Relaxed structures: RbRuS2

Hydrostatic pressure was applied to RbRuS2. The atoms and the lattice relaxed at each pressure.

RbRuS2 (C2/c), relaxed in PBEsol (VASP):
{"group": "C2/c", "cell": {"a": 7.067, "b": 11.277, "c": 5.434, "beta": 112.53}, "sites": [["Rb", "4e", 0, 0.1434, 0.25], ["Ru", "4e", 0, 0.4993, 0.25], ["S", "8f", 0.196, 0.39, 0.0973]]}

RbRuS2 (C2/c), at 1.5 GPa, relaxed in r2SCAN (VASP):
{"group": "C2/c", "cell": {"a": 7.026, "b": 11.229, "c": 5.448, "beta": 112.98}, "sites": [["Rb", "4e", 0, 0.1437, 0.75], ["Ru", "4e", 0, 0.4995, 0.75], ["S", "8f", 0.1978, 0.3895, 0.5997]]}

RbRuS2 (C2/c), at 1.5 GPa, relaxed in PBEsol (VASP):
{"group": "C2/c", "cell": {"a": 6.915, "b": 10.955, "c": 5.418, "beta": 113.1}, "sites": [["Rb", "4e", 0, 0.1424, 0.75], ["Ru", "4e", 0, 0.4993, 0.75], ["S", "8f", 0.201, 0.387, 0.5998]]}

RbRuS2 (C2/c), at 3 GPa, relaxed in r2SCAN (VASP):
{"group": "C2/c", "cell": {"a": 6.901, "b": 11.0, "c": 5.435, "beta": 113.42}, "sites": [["Rb", "4e", 0, 0.1432, 0.75], ["Ru", "4e", 0, 0.4996, 0.75], ["S", "8f", 0.2017, 0.3874, 0.6016]]}

RbRuS2 (C2/c), at 3 GPa, relaxed in PBEsol (VASP):
{"group": "C2/c", "cell": {"a": 6.793, "b": 10.74, "c": 5.404, "beta": 113.56}, "sites": [["Rb", "4e", 0, 0.1419, 0.75], ["Ru", "4e", 0, 0.4993, 0.75], ["S", "8f", 0.2051, 0.3849, 0.6017]]}

RbRuS2 (C2/c), at 4.5 GPa, relaxed in r2SCAN (VASP):
{"group": "C2/c", "cell": {"a": 6.798, "b": 10.828, "c": 5.422, "beta": 113.81}, "sites": [["Rb", "4e", 0, 0.1431, 0.75], ["Ru", "4e", 0, 0.4996, 0.75], ["S", "8f", 0.205, 0.3857, 0.6032]]}

RbRuS2 (C2/c), at 4.5 GPa, relaxed in PBEsol (VASP):
{"group": "C2/c", "cell": {"a": 6.686, "b": 10.582, "c": 5.392, "beta": 113.98}, "sites": [["Rb", "4e", 0, 0.142, 0.75], ["Ru", "4e", 0, 0.4993, 0.75], ["S", "8f", 0.2087, 0.3832, 0.6033]]}

RbRuS2 (C2/c), at 6 GPa, relaxed in r2SCAN (VASP):
{"group": "C2/c", "cell": {"a": 6.707, "b": 10.692, "c": 5.41, "beta": 114.15}, "sites": [["Rb", "4e", 0, 0.1431, 0.75], ["Ru", "4e", 0, 0.4997, 0.75], ["S", "8f", 0.2079, 0.3844, 0.6045]]}

RbRuS2 (C2/c), at 6 GPa, relaxed in PBEsol (VASP):
{"group": "C2/c", "cell": {"a": 6.597, "b": 10.457, "c": 5.38, "beta": 114.35}, "sites": [["Rb", "4e", 0, 0.1421, 0.75], ["Ru", "4e", 0, 0.4992, 0.75], ["S", "8f", 0.2117, 0.3818, 0.6046]]}
